Relaxed structures: amorphous SiO2/HfO2 with an oxide layer of 75% Ba and 25% Zr

Each slab has the added oxide between SiO2 below and HfO2 above. Learned potentials melted, quenched and relaxed it. DFT then relaxed only its middle, for up to 12 steps.

A slab (Ba6Hf24O106Si24Zr2), relaxed in r2SCAN:
162
Lattice="10.5 0 0 0 10.5 0 0 0 30" pbc="T T F"
O 0.076 7.246 5.335
O 2.615 6.814 5.511
O 3.907 4.44 5.915
O 7.717 6.801 5.864
O 5.443 2.107 6.001
O 1.752 9.341 5.976
O 6.523 4.466 6.052
Si 1.427 7.761 6.086
O 3.986 0.092 6.161
O 5.176 6.732 6.153
Si 3.738 6.014 6.343
Si 9.23 7.217 6.264
O 6.92 10.473 6.347
O 9.103 8.836 6.45
Si 5.208 3.607 6.478
Si 6.545 5.991 6.62
Si 5.449 0.635 6.681
Si 2.524 10.424 6.908
O 1.488 1.186 7.134
Si 8.323 10.082 7.117
O 9.348 0.839 7.319
O 10.342 3.313 7.348
O 9.539 5.99 7.308
O 1.266 7.563 7.703
Si 0.108 1.765 7.829
O 3.376 6.123 7.928
O 5.057 3.62 8.095
Si 10.142 4.735 8.129
O 5.37 0.556 8.3
O 6.45 5.825 8.271
O 2.964 9.984 8.427
O 7.96 9.428 8.544
O 1.083 5.178 8.739
Si 2.001 6.512 8.699
Si 5.653 4.68 9.158
Si 4.172 0.146 9.306
O 0.558 1.465 9.386
O 9.231 4.245 9.362
Si 7.042 9.839 10
O 3.321 1.25 10.147
O 4.606 5.469 10.145
O 5.332 9.733 10.134
O 6.728 3.937 10.155
O 1.788 7.1 10.158
O 7.979 6.237 10.427
Si 1.706 0.922 10.491
Si 8.174 4.644 10.476
O 1.675 9.771 10.645
O 7.552 0.68 10.671
O 7.554 8.651 11.105
O 3.712 7.979 11.311
Si 2.094 8.281 11.278
Si 4.376 6.484 11.459
Si 7.389 7.137 11.636
O 1.229 1.607 11.829
O 8.707 4.222 11.948
O 5.871 6.79 11.99
Ba 9.748 10.147 12.142
Ba 1.331 3.969 12.516
O 3.496 5.664 12.5
Ba 6.331 2.144 12.589
O 1.239 8.129 12.589
O 8.22 6.644 12.958
Si 8.36 5.039 13.408
O 4.239 0.897 13.848
O 3.761 3.514 13.912
O 7.136 4.286 14.042
O 7.835 0.54 14.208
O 9.79 4.88 14.185
O 10.361 10.209 14.481
Hf 3.605 5.517 14.612
Si 3.609 2.103 14.695
O 4.095 7.412 14.945
O 1.621 5.53 15
O 2.06 2.046 15.215
Ba 1.524 8.491 15.242
Si 9.043 0.187 15.276
Ba 5.757 9.798 15.25
Si 0.095 5.321 15.584
O 4.667 2.171 16.014
O 6.848 6.625 16.145
O 9.974 6.72 16.097
O 9.479 1.492 16.156
O 8.522 9.414 16.199
O 4.486 5.183 16.287
O 10.469 4.105 16.644
Hf 0.816 1.928 16.815
Ba 6.824 4.03 16.812
Zr 4.9 7.11 16.974
Zr 8.271 7.561 17.083
O 3.335 8.601 17.302
Si 4.363 1.699 17.541
O 0.695 0.038 17.733
O 2.823 1.236 17.662
O 6.426 8.496 17.735
O 5.132 0.305 17.837
O 8.397 5.868 18.538
O 0.911 2.795 18.612
O 4.918 2.774 18.575
O 8.48 3.099 18.584
O 4.86 6.281 18.723
Hf 10.01 4.423 18.847
O 1.009 5.796 18.762
Hf 2.834 9.888 18.752
O 8.141 0.405 19.072
O 9.039 8.281 19.061
Hf 9.98 10.018 19.194
Hf 6.34 9.899 19.276
O 1.28 8.827 19.653
O 4.355 9.073 19.806
Hf 8.267 2.188 20.319
Hf 1.257 6.921 20.289
Hf 8.111 6.878 20.346
Hf 4.875 7.196 20.435
O 2.749 0.769 20.493
Hf 1.497 2.386 20.536
O 6.725 8.385 20.506
Hf 4.946 2.64 20.604
O 10.026 3.379 20.632
O 6.707 3.379 20.727
O 10.107 0.688 20.806
O 6.203 0.85 20.767
O 3.079 3.456 20.78
O 6.451 5.937 20.933
O 9.949 6.109 20.88
O 3.04 6.341 20.887
O 8.236 1.897 22.548
O 1.243 7.149 22.532
O 4.726 7.15 22.533
O 8.236 7.143 22.529
O 1.24 1.902 22.551
O 4.73 1.901 22.55
O 1.238 4.62 22.743
O 4.738 4.62 22.744
O 8.238 4.615 22.734
O 1.241 9.874 22.733
O 4.736 9.874 22.733
O 8.238 9.87 22.727
Hf 2.988 0.493 23.031
Hf 6.488 0.487 23.026
Hf 9.989 0.487 23.026
Hf 2.988 5.737 23.022
Hf 6.489 5.731 23.017
Hf 9.988 5.731 23.017
Hf 1.238 3.15 24.138
Hf 8.238 3.148 24.134
Hf 4.738 3.151 24.137
Hf 1.24 8.397 24.118
Hf 4.736 8.399 24.119
Hf 8.238 8.396 24.113
O 9.988 1.85 24.506
O 2.987 1.855 24.513
O 6.488 1.852 24.503
O 2.986 7.104 24.497
O 6.486 7.103 24.484
O 9.989 7.1 24.485
O 2.988 9.547 24.55
O 6.49 9.543 24.545
O 9.987 9.54 24.543
O 2.988 4.299 24.556
O 6.491 4.297 24.556
O 9.984 4.295 24.555

A slab (Ba6Hf24O106Si24Zr2), relaxed in r2SCAN:
162
Lattice="10.5 0 0 0 10.5 0 0 0 30" pbc="T T F"
O 3.287 2.171 5.444
O 3.533 9.895 5.388
O 1.272 0.677 5.477
O 3.229 7.18 5.737
O 9.991 2.781 5.831
Si 2.821 0.724 5.991
O 2.45 4.68 5.954
O 5.011 3.895 6.131
O 9.232 0.253 6.18
Si 0.002 1.269 6.238
O 7.404 2.807 6.287
Si 3.462 3.5 6.35
Si 3.416 8.642 6.418
Si 2.376 6.126 6.649
Si 8.826 3.444 6.758
O 0.836 6.633 6.811
O 8.62 5.064 6.857
Si 6.089 3.212 7.135
O 1.993 8.897 7.214
O 7.237 9.408 7.305
O 4.726 8.61 7.351
Si 8.752 9.887 7.479
O 3.221 0.674 7.597
O 6.768 6.92 7.551
Si 0.744 7.982 7.741
O 9.786 8.64 7.652
O 0.48 1.343 7.797
O 3.233 3.182 7.95
O 5.498 1.942 7.957
Si 7.53 5.58 7.973
Si 6.188 8.374 7.969
O 6.457 4.384 8.186
O 3.021 6.167 8.163
O 9.069 2.975 8.3
Si 3.953 1.817 8.499
O 8.807 0.345 8.799
Si 9.789 1.639 8.857
O 1.072 7.59 9.287
O 8.012 5.674 9.559
Si 2.476 6.761 9.559
O 6.053 8.564 9.577
O 3.814 1.517 10.029
O 3.545 7.755 10.211
O 10.462 1.855 10.317
O 2.007 5.527 10.443
O 5.582 6.172 10.513
Si 5.12 7.717 10.675
Si 6.973 5.391 10.88
O 6.483 3.851 11.191
Si 3.631 2.119 11.515
O 3.533 3.728 11.588
Si 0.68 2.218 11.752
O 0.928 3.82 11.892
Si 2.306 4.75 11.853
O 2.167 1.53 11.962
Ba 10.163 6.49 11.975
O 7.732 5.969 12.147
O 5.265 8.333 12.114
O 5.047 1.772 12.232
Ba 7.208 9.929 12.444
Si 6.21 2.959 12.546
O 7.609 2.084 12.655
O 10.188 1.769 12.91
O 2.373 5.831 12.979
O 9.663 8.765 12.96
Si 8.833 2.059 13.768
O 5.834 3.634 13.921
Ba 3.471 7.914 14.086
Si 9.322 8.312 14.452
O 7.655 8.419 14.533
O 8.575 0.727 14.623
O 8.862 3.416 14.618
O 9.663 6.741 14.713
Ba 7.029 5.761 14.751
O 5.751 10.208 14.961
Si 6.48 8.941 15.634
O 5.467 7.713 15.783
O 9.993 9.035 15.757
O 1.861 7.576 15.957
Ba 5.418 1.949 16.16
O 0.119 1.813 16.408
O 0.471 4.812 16.38
Zr 9.091 0.22 16.555
Hf 9.407 3.657 16.595
Zr 0.292 6.755 16.633
O 2.923 1.902 16.697
O 7.492 9.34 16.889
O 8.221 5.173 16.968
O 8.052 1.921 17.067
Si 1.455 1.913 17.284
Ba 3.032 8.791 17.972
O 1.491 0.618 18.351
O 1.523 3.185 18.428
O 1.466 6.594 18.462
O 9.505 7.21 18.545
O 9.492 10.468 18.587
O 4.39 0.406 18.699
O 9.449 3.54 18.741
O 4.213 6.669 18.709
O 4.112 3.551 18.827
O 6.886 3.611 18.813
O 6.93 7.096 18.771
O 7.033 0.128 19.001
Hf 8.013 5.384 19.044
Hf 2.921 5.245 19.1
Hf 8.02 8.803 19.087
Hf 3.092 1.809 19.226
Hf 7.995 1.898 19.203
O 1.333 8.83 20.084
Hf 0.316 0.014 20.231
Hf 0.299 7.063 20.176
Hf 0.286 3.47 20.312
Hf 5.436 7.106 20.29
Hf 5.521 0.013 20.365
Hf 5.541 3.636 20.367
O 1.425 5.152 20.482
O 1.469 1.77 20.596
O 6.614 5.366 20.576
O 9.376 5.374 20.637
O 6.681 8.774 20.583
O 9.4 1.787 20.708
O 6.62 1.903 20.668
O 4.206 8.826 20.702
O 9.369 8.815 20.697
O 4.07 5.283 20.796
O 4.171 1.83 20.857
O 0.025 0.055 22.431
O 5.273 0.065 22.417
O 0.027 3.556 22.434
O 5.274 3.562 22.417
O 0.026 7.059 22.434
O 5.275 7.064 22.413
O 2.746 0.059 22.612
O 7.998 0.068 22.624
O 2.749 3.562 22.615
O 8 3.565 22.622
O 2.746 7.062 22.611
O 8.002 7.066 22.623
Hf 3.866 1.811 22.898
Hf 9.117 1.815 22.918
Hf 3.865 5.314 22.898
Hf 9.117 5.314 22.918
Hf 3.864 8.811 22.896
Hf 9.116 8.817 22.916
Hf 1.284 0.057 24.011
Hf 6.525 0.067 24.006
Hf 1.286 3.558 24.013
Hf 6.527 3.566 24.005
Hf 1.284 7.059 24.013
Hf 6.527 7.066 24.002
O 2.436 1.808 24.43
O 5.235 1.818 24.374
O 7.677 1.818 24.44
O 10.494 1.808 24.387
O 2.432 5.313 24.43
O 5.234 5.319 24.372
O 7.674 5.316 24.435
O 10.489 5.307 24.391
O 2.433 8.806 24.43
O 5.234 8.816 24.37
O 7.674 8.818 24.436
O 10.489 8.815 24.39

A slab (Ba6Hf24O106Si24Zr2), relaxed in r2SCAN:
162
Lattice="10.5 0 0 0 10.5 0 0 0 29" pbc="T T F"
O 6.418 1.572 5.037
O 4.098 6.416 5.038
O 6.151 4.342 5.063
O 1.29 6.825 5.082
O 8.534 3.008 5.21
O 9.166 7.465 5.182
O 7.341 9.453 5.344
O 0.769 2.7 5.609
Si 6.956 3.012 5.606
O 6.619 6.899 5.614
O 4.811 10.078 5.602
O 10.021 4.987 5.672
Si 5.498 5.743 5.67
Si 6.309 0.128 5.796
Si 10.364 6.546 5.812
Si 2.75 7.057 5.777
Si 7.791 7.989 5.897
Si 9.867 3.431 6.017
O 2.774 8.665 6.008
O 2.642 0.963 6.067
Si 3.431 10.082 6.431
Si 2.055 2.389 6.565
O 3.116 3.634 6.585
O 6.863 2.955 7.239
O 5.06 5.32 7.177
O 2.64 6.227 7.171
O 6.517 0.387 7.381
O 10.346 6.828 7.423
Si 3.524 4.917 7.53
O 8.091 8.083 7.504
O 9.66 3.035 7.592
O 3.594 10.123 8.037
O 1.585 2.335 8.123
Si 6.589 1.735 8.267
Si 9.029 7.041 8.344
O 8.13 5.674 8.517
O 5.101 2.106 8.765
Si 0.306 3.223 8.775
O 3.455 4.185 9.003
O 0.681 4.661 9.243
O 7.454 1.469 9.614
Si 3.399 10.191 9.613
Si 3.942 2.725 9.664
O 9.485 7.632 9.732
Si 7.157 5.957 9.862
O 6.412 7.442 9.853
Ba 10.285 9.93 9.884
O 3.139 1.297 10.041
O 10.248 2.308 10.017
O 6.008 4.839 10.03
O 2.164 9.305 9.996
O 4.82 9.665 10.246
Ba 1.78 6.565 10.511
Si 5.999 8.705 10.78
O 7.335 9.673 10.909
Si 7.437 0.804 11.121
O 4.327 3.199 11.166
O 7.96 5.916 11.316
Si 5.057 4.679 11.401
Si 9.822 2.403 11.589
O 3.99 5.798 11.616
O 8.964 0.975 11.695
O 8.716 3.524 12.006
O 6.389 1.356 12.181
O 0.439 8.448 12.163
O 5.713 8.231 12.316
Si 7.783 4.777 12.503
O 3.115 8.75 12.545
O 0.57 2.442 12.551
O 6.197 4.403 12.57
Ba 2.923 1.341 12.761
Ba 8.581 8.054 13.123
Si 1.626 8.539 13.241
Si 4.517 8.637 13.404
O 8.268 5.34 13.92
O 4.758 10.161 13.871
O 1.76 7.174 14.076
O 1.441 9.96 14.078
Hf 6.156 1.073 14.165
O 7.598 10.102 14.405
O 4.604 2.354 14.624
O 4.448 7.64 14.648
Ba 10.126 3.375 14.827
O 10.089 0.801 15.409
O 1.99 1.692 15.395
O 7.448 2.133 15.377
Si 1.133 0.293 15.479
O 4.263 4.947 15.592
Zr 2.988 6.532 15.632
Hf 3.337 3.206 15.931
O 1.707 4.629 15.895
Hf 8.276 0.35 16.167
Ba 6.716 4.631 16.152
O 1.262 7.043 16.63
O 1.39 9.793 16.682
O 6.276 10.367 16.731
O 9.708 3.878 17.493
O 3.943 7.285 17.497
O 9.199 9.587 17.544
O 4.375 2.777 17.561
Hf 0.654 5.368 17.67
O 9.526 6.76 17.76
Hf 0.444 8.461 17.913
O 8.051 1.366 17.992
Zr 5.403 8.791 18.044
O 4.189 10.485 18.01
Hf 5.889 1.372 18.223
O 2.378 4.687 18.484
O 6.778 7.328 18.473
O 6.819 3.365 18.627
Hf 8.706 3.216 19.136
O 1.282 6.821 19.11
O 2.102 1.878 19.319
O 1.423 9.42 19.317
O 6.613 10.157 19.278
Hf 3.465 3.302 19.43
Hf 3.236 6.692 19.385
Hf 8.444 6.847 19.403
Hf 8.578 10.378 19.395
Hf 2.899 0.105 19.512
O 4.281 8.496 19.834
O 4.703 1.649 19.943
O 9.362 5.061 19.869
O 9.443 8.533 19.876
O 9.572 1.559 19.963
O 4.389 5.129 19.971
O 3.192 3.344 21.576
O 8.442 3.344 21.579
O 3.192 6.846 21.576
O 8.442 6.845 21.578
O 3.193 10.344 21.576
O 8.443 10.342 21.578
O 0.47 3.341 21.778
O 5.721 3.343 21.774
O 0.47 6.841 21.776
O 5.721 6.842 21.773
O 0.471 10.342 21.775
O 5.721 10.344 21.772
Hf 4.61 1.594 22.06
Hf 9.86 1.589 22.063
Hf 4.609 5.094 22.059
Hf 9.858 5.09 22.064
Hf 4.608 8.593 22.058
Hf 9.858 8.591 22.063
Hf 1.946 3.341 23.163
Hf 7.195 3.342 23.163
Hf 1.946 6.84 23.163
Hf 7.195 6.842 23.163
Hf 1.947 10.34 23.162
Hf 7.194 10.342 23.162
O 3.243 1.593 23.532
O 8.492 1.591 23.536
O 3.241 5.093 23.531
O 8.491 5.094 23.537
O 3.242 8.593 23.534
O 8.491 8.593 23.538
O 0.801 1.59 23.588
O 6.05 1.594 23.585
O 0.8 5.091 23.591
O 6.05 5.094 23.587
O 0.802 8.591 23.588
O 6.05 8.593 23.585

A slab (Ba6Hf24O106Si24Zr2), relaxed in r2SCAN:
162
Lattice="10.5 0 0 0 10.5 0 0 0 30" pbc="T T F"
O 2.559 4.74 5.493
O 4.433 6.752 5.507
O 5.259 4.156 5.563
O 10.474 4.151 5.83
Si 4.066 5.213 5.941
O 2.59 8.597 5.94
O 5.955 1.586 6.048
O 5.133 9.379 6.003
O 7.864 3.404 6.241
O 10.284 9.016 6.218
Si 4.122 8.143 6.346
Si 6.244 3.152 6.427
Si 1.242 4.993 6.445
O 0.971 6.608 6.476
O 7.634 10.082 6.504
Si 1.165 8.214 6.647
Si 6.064 0.06 6.661
Si 9.262 3.897 6.905
Si 8.955 9.348 7.144
O 3.843 5.244 7.54
O 9.126 5.378 7.547
O 8.441 7.936 7.717
O 4.256 7.725 7.944
O 5.896 3.523 7.973
O 1.379 4.453 7.997
O 9.848 2.943 8.12
O 5.434 0.229 8.161
O 1.408 8.662 8.181
O 6.817 6.023 8.321
Si 8.358 6.497 8.397
O 9.446 10.3 8.358
Si 3.867 6.323 8.734
Si 6.134 4.733 9.035
Si 0.545 3.571 9.094
Si 5.829 0.723 9.647
O 2.572 6.673 9.574
Si 1.608 7.967 9.616
O 7.45 0.845 9.683
O 4.904 5.607 9.721
Si 8.945 0.235 9.899
O 5.032 2.097 9.931
O 1.47 2.543 9.914
O 8.559 6.425 10.029
O 10.396 4.629 10.075
O 0.297 7.331 10.269
O 6.663 4.036 10.419
O 2.129 9.197 10.479
O 9.901 1.336 10.607
Si 9.985 6.026 10.741
O 5.377 10.342 10.977
Si 5.502 3.1 11.124
O 8.879 9.583 11.062
Si 0.783 1.898 11.259
O 4.23 3.824 11.717
O 1.694 0.755 11.97
Si 1.849 9.617 12.005
Ba 6.318 7.69 12.209
O 6.125 2.12 12.259
O 0.546 3.061 12.348
O 10.086 5.648 12.3
Si 5.581 0.594 12.461
O 2.176 5.216 12.456
O 0.496 8.975 12.578
Si 9.391 9.35 12.663
O 3.101 8.979 12.796
Si 0.734 4.608 12.928
Si 3.741 4.83 12.926
O 4.651 6.127 13.027
O 6.757 10.31 13.167
O 8.596 8.143 13.311
O 4.324 0.562 13.489
O 9.398 0.162 13.669
Si 3.752 9.626 14.178
O 3.65 4.088 14.344
O 0.64 4.556 14.496
O 4.973 8.669 14.62
Zr 7.729 0.682 14.74
Ba 2.166 1.985 15.007
Ba 2.433 6.701 15.197
O 2.589 9.836 15.211
O 7.503 2.449 15.401
Ba 9.652 8.564 16.011
O 7.276 9.801 16.05
Ba 5.457 4.08 16.239
Ba 9.489 4.169 16.344
Zr 5.963 8.159 16.423
O 7.434 6.901 16.642
O 0.427 1.977 16.775
O 0.483 6.656 16.797
O 4.403 6.842 16.759
O 3.865 2.223 16.901
O 2.333 8.084 18.526
O 5.859 8.156 18.459
O 9.211 0.217 18.575
O 5.855 0.296 18.607
Hf 0.372 1.473 18.628
O 6.007 2.829 18.55
O 9.11 2.773 18.605
O 2.393 5.502 18.591
O 9.253 5.469 18.641
O 9.324 8.007 18.552
O 2.295 0.541 18.681
Hf 4.189 1.53 18.656
O 5.845 5.553 18.671
Hf 0.622 6.832 18.776
Hf 4.027 6.849 18.824
Hf 7.615 6.807 18.891
Hf 7.54 1.572 19.086
O 0.768 3.09 19.823
O 3.904 3.084 19.94
Hf 5.819 4.179 20.131
Hf 9.313 4.151 20.141
Hf 9.349 9.375 20.145
Hf 2.31 9.509 20.09
Hf 2.321 4.318 20.196
Hf 5.787 9.446 20.16
O 0.595 8.305 20.306
O 4.091 8.294 20.29
O 7.539 8.259 20.336
O 7.545 3.005 20.538
O 0.491 0.303 20.567
O 4.103 0.301 20.586
O 7.553 0.283 20.636
O 0.549 5.541 20.573
O 7.581 5.529 20.573
O 4.088 5.569 20.597
O 2.312 4.402 22.261
O 5.813 4.403 22.261
O 9.314 4.402 22.26
O 2.313 9.651 22.263
O 5.811 9.652 22.263
O 9.315 9.652 22.263
O 2.313 1.677 22.455
O 5.813 1.678 22.457
O 9.31 1.678 22.455
O 2.312 6.929 22.453
O 5.813 6.929 22.456
O 9.312 6.928 22.455
Hf 0.561 0.563 22.744
Hf 4.062 0.562 22.746
Hf 7.561 0.563 22.746
Hf 0.561 5.813 22.743
Hf 4.062 5.814 22.743
Hf 7.562 5.814 22.744
Hf 2.313 3.149 23.844
Hf 5.813 3.149 23.844
Hf 9.312 3.15 23.844
Hf 2.313 8.399 23.845
Hf 5.813 8.399 23.846
Hf 9.314 8.399 23.846
O 0.561 4.443 24.218
O 4.061 4.443 24.218
O 7.564 4.442 24.217
O 0.563 9.693 24.22
O 4.062 9.693 24.221
O 7.562 9.691 24.22
O 0.562 2.002 24.267
O 4.062 2.002 24.27
O 7.562 2.001 24.273
O 0.563 7.251 24.269
O 4.061 7.251 24.27
O 7.563 7.25 24.271

A slab (Ba6Hf24O106Si24Zr2), relaxed in r2SCAN:
162
Lattice="10.5 0 0 0 10.5 0 0 0 30" pbc="T T F"
O 8.712 0.802 5.468
O 3.571 0.845 5.635
O 0.924 1.578 5.582
O 3.072 6.178 5.623
O 9.361 3.34 5.71
O 2.744 3.464 5.723
O 8.337 8.736 5.909
O 6.132 10.405 5.866
Si 9.87 1.815 6.047
O 0.664 5.128 6.031
O 8.807 6.131 6.119
O 4.128 8.732 6.093
Si 2.43 1.911 6.152
Si 7.721 10.218 6.211
Si 2.249 4.91 6.272
Si 4.583 10.281 6.393
Si 9.651 4.77 6.453
Si 3.612 7.319 6.68
Si 8.448 7.494 6.949
O 4.711 6.505 7.558
O 7.008 7.413 7.643
O 9.931 1.533 7.651
O 2.352 7.602 7.689
O 2.51 1.845 7.779
O 7.852 10.403 7.824
O 2.392 4.998 7.897
O 4.439 0.126 7.996
O 9.295 4.494 8.026
O 9.434 7.773 8.227
O 7.606 2.42 8.32
O 6.715 4.896 8.408
Si 6.062 6.389 8.418
Si 8.604 1.15 8.505
Si 2.115 6.365 8.728
Si 3.667 1.329 8.797
Si 7.96 3.932 8.778
O 4.771 2.489 9.173
O 0.656 6.289 9.382
Si 9.951 7.324 9.685
O 5.937 6.944 9.933
O 8.974 0.873 10.037
O 3.103 6.698 9.957
O 3.336 0.637 10.192
O 8.329 3.898 10.339
O 0.123 8.682 10.271
Si 4.552 3.064 10.731
O 4.992 4.653 10.776
O 8.966 6.681 10.777
O 0.484 3.953 10.979
O 2.986 3.244 11.204
Si 5.549 6.078 11.24
Ba 5.373 10.26 11.307
Si 9.449 3.868 11.502
Si 2.905 6.928 11.53
Si 9.504 0.914 11.569
O 0.524 0.283 11.695
Si 0.713 9.159 11.677
O 5.375 2.269 11.845
Si 1.784 3.976 11.95
O 2.133 8.33 11.932
O 2.179 5.61 12.133
O 4.439 6.978 12.066
O 9.37 2.39 12.193
O 6.758 5.771 12.243
O 7.661 8.181 12.2
O 8.48 0.031 12.44
Si 8.241 6.513 12.356
O 9.142 5.015 12.573
O 10.272 8.662 12.917
Si 8.646 9.045 13.164
O 1.435 3.491 13.446
O 8.636 6.89 13.933
Ba 5.37 3.872 14.054
Ba 0.67 6.3 14.184
O 8.358 9.364 14.703
O 6.09 7.285 15.137
O 3.312 7.209 15.159
O 5.491 1.662 15.389
Zr 1.25 2.841 15.474
O 2.33 1.007 15.607
O 3.225 3.599 15.659
O 0.187 4.552 15.914
Hf 7.971 7.621 15.861
Si 4.714 7.18 15.961
Ba 7.897 0.844 16.257
O 10.078 7.413 16.262
Zr 3.957 1.703 16.539
O 10.313 1.861 16.539
Ba 2.137 8.933 16.507
O 4.864 5.673 16.684
O 7.953 5.916 17.149
O 4.583 8.318 17.156
O 7.298 8.985 17.158
Hf 10.065 5.731 17.432
Hf 3.188 4.651 17.543
O 1.915 2.981 17.723
O 4.705 3.153 17.805
O 1.637 5.901 17.816
O 4.192 0.466 18.3
Hf 6.139 5.379 18.427
Hf 0.216 2.127 18.498
O 9.419 0.353 18.563
Hf 5.868 9.137 18.646
O 6.736 0.584 18.728
O 7.082 3.588 18.654
O 9.823 3.987 18.659
O 9.745 7.456 18.92
O 6.447 7.255 18.989
Hf 0.152 9.31 19.141
O 4.201 5.247 19.199
O 1.384 0.68 19.321
Hf 5.67 2.156 19.296
O 2.035 8.787 19.351
Hf 3.203 0.123 20.12
Hf 8.468 3.866 20.249
O 7.366 9.131 20.242
Hf 8.209 0.477 20.284
O 7.142 5.439 20.332
Ba 1.922 6.346 20.323
Hf 8.177 7.216 20.258
O 4.592 9.259 20.474
O 9.716 2.103 20.559
O 4.272 1.843 20.66
O 7.14 2.168 20.719
O 9.649 5.607 20.79
O 9.821 9.315 20.821
O 3.222 0.346 22.372
O 8.475 0.34 22.37
O 3.223 3.833 22.363
O 8.477 3.852 22.362
O 3.228 7.322 22.368
O 8.48 7.351 22.361
O 5.752 3.842 22.55
O 0.501 0.342 22.576
O 5.747 0.343 22.566
O 0.5 3.844 22.564
O 0.507 7.345 22.561
O 5.753 7.339 22.552
Hf 4.632 5.589 22.846
Hf 9.888 5.597 22.848
Hf 4.639 9.088 22.85
Hf 4.631 2.094 22.852
Hf 9.888 2.095 22.855
Hf 9.888 9.092 22.859
Hf 7.216 3.847 23.942
Hf 7.221 7.342 23.943
Hf 1.972 0.34 23.96
Hf 7.219 0.344 23.951
Hf 1.972 3.84 23.951
Hf 1.971 7.336 23.953
O 3.262 2.093 24.328
O 8.508 2.101 24.317
O 3.261 5.58 24.323
O 8.508 5.601 24.313
O 3.263 9.084 24.317
O 8.511 9.093 24.326
O 0.821 2.095 24.385
O 6.069 2.099 24.375
O 0.818 5.595 24.38
O 6.067 5.593 24.372
O 0.823 9.087 24.39
O 6.072 9.09 24.374

A slab (Ba6Hf24O106Si24Zr2), relaxed in r2SCAN:
162
Lattice="10.5 0 0 0 10.5 0 0 0 30" pbc="T T F"
O 4.519 5.859 5.438
O 4.384 8.617 5.539
O 6.736 7.377 5.577
O 4.951 3.143 5.772
O 8.844 5.83 5.915
O 5.227 0.574 5.974
Si 5.155 7.275 5.96
O 8.979 3.137 6.114
O 2.621 10.382 6.226
O 0.638 4.596 6.371
Si 4.517 4.554 6.428
Si 4.161 9.939 6.446
Si 8.043 7.101 6.511
O 8.569 0.456 6.62
Si 9.541 4.578 6.63
O 9.036 8.365 6.573
O 1.422 2.11 6.681
Si 5.426 1.963 6.789
Si 8.461 1.982 7.136
O 3.075 4.313 7.122
Si 1.624 3.633 7.236
Si 1.598 0.597 7.262
O 6.899 2.22 7.355
Si 9.264 9.726 7.41
O 5.689 4.797 7.535
O 0.322 10.137 7.455
O 5.017 7.252 7.587
O 7.51 6.721 8.009
O 4.508 1.939 8.143
O 4.37 9.854 8.085
O 9.303 4.631 8.264
Si 6.006 6.187 8.308
O 9.339 2.092 8.517
O 2.257 0.732 8.74
O 1.1 3.578 8.789
Si 3.866 0.668 8.927
O 8.564 9.489 8.877
Si 10.008 3.449 9.149
O 5.88 6.278 9.878
O 6.822 0.649 10.322
Si 8.062 10.176 10.281
O 3.865 0.224 10.559
O 3.933 8.067 10.6
O 9.959 3.699 10.721
O 9.382 0.423 10.96
Si 4.835 6.783 10.978
O 3.945 5.446 11.152
O 7.667 8.88 11.249
Si 3.369 9.365 11.41
O 1.758 9.101 11.707
Si 0.363 3.677 12.058
O 8.243 6.448 12.114
O 1.91 4.192 12.196
O 5.764 7.189 12.263
Si 7.3 7.761 12.316
Si 9.685 0.902 12.474
O 0.356 2.117 12.544
Ba 5.967 1.131 12.616
Si 3.314 5.029 12.573
O 4.058 9.437 12.887
Si 0.79 8.809 13.016
O 10.113 4.694 13.058
O 10.457 7.375 13.095
Si 9.352 6.124 13.249
O 10.276 10.057 13.215
O 8.436 1.393 13.331
O 3.152 6.466 13.349
O 4.203 4.029 13.464
O 7.494 8.393 13.81
O 1.669 8.769 14.365
Zr 3.549 8.119 14.456
O 8.649 5.967 14.674
Ba 2.166 3.161 14.88
Ba 6.117 4.966 15.222
O 6.403 10.284 15.198
Si 6.794 8.709 15.264
O 5.453 7.769 15.374
O 1.002 1.153 15.549
O 6.192 2.417 15.745
Ba 8.986 0.826 15.848
O 2.703 6.8 15.988
O 3.771 10.057 15.981
Ba 10.265 7.164 16.16
O 7.857 8.625 16.508
Zr 5.395 0.914 16.638
Hf 2.092 0.339 16.892
O 3.794 4.601 16.904
O 1.157 4.679 16.909
Si 2.518 5.596 17.033
O 1.151 9.09 17.219
O 3.671 1.856 17.283
Ba 4.069 8.287 17.982
O 1.182 1.656 18.255
O 6.087 4.739 18.305
O 6.004 10.183 18.341
O 9.248 4.883 18.431
O 6.099 2.212 18.492
O 9.173 2.351 18.474
Hf 4.388 3.459 18.52
O 2.413 6.352 18.476
O 6.282 7.37 18.512
O 9.412 10.124 18.537
O 9.482 7.624 18.626
Hf 0.438 3.595 18.68
Hf 7.695 8.777 18.748
Hf 7.663 3.693 18.977
Hf 0.576 9.014 19.137
O 2.588 10.091 19.072
O 2.46 3.637 19.27
Hf 2.161 1.273 20.036
Hf 6.054 0.93 20.067
Hf 9.352 0.983 20.07
Hf 5.952 6.185 20.073
Hf 9.43 6.216 20.089
O 4.442 4.717 20.215
O 0.592 5.016 20.194
O 4.173 1.857 20.345
Hf 2.6 5.6 20.313
O 7.652 10.227 20.312
O 7.668 5.014 20.454
O 4.129 7.25 20.526
O 0.547 10.435 20.532
O 7.578 2.288 20.566
O 0.431 2.432 20.57
O 0.648 7.557 20.567
O 7.694 7.571 20.553
O 2.377 1.119 22.232
O 5.869 1.117 22.233
O 9.364 1.117 22.234
O 2.373 6.376 22.207
O 5.867 6.371 22.211
O 9.365 6.372 22.208
O 2.374 3.646 22.417
O 5.869 3.644 22.427
O 9.37 3.643 22.422
O 2.376 8.903 22.405
O 5.878 8.9 22.408
O 9.374 8.901 22.406
Hf 0.622 2.531 22.715
Hf 4.121 2.528 22.719
Hf 7.619 2.53 22.72
Hf 0.624 7.786 22.685
Hf 4.125 7.783 22.687
Hf 7.624 7.782 22.689
Hf 2.373 5.124 23.796
Hf 5.869 5.124 23.803
Hf 9.371 5.124 23.798
Hf 2.377 10.362 23.809
Hf 5.876 10.362 23.812
Hf 9.374 10.361 23.811
O 0.623 1.157 24.184
O 4.123 1.156 24.194
O 7.618 1.158 24.195
O 0.623 3.976 24.232
O 4.118 3.974 24.239
O 7.621 3.976 24.238
O 0.621 6.416 24.157
O 4.119 6.416 24.164
O 7.618 6.416 24.166
O 0.625 9.213 24.223
O 4.127 9.212 24.223
O 7.628 9.213 24.229
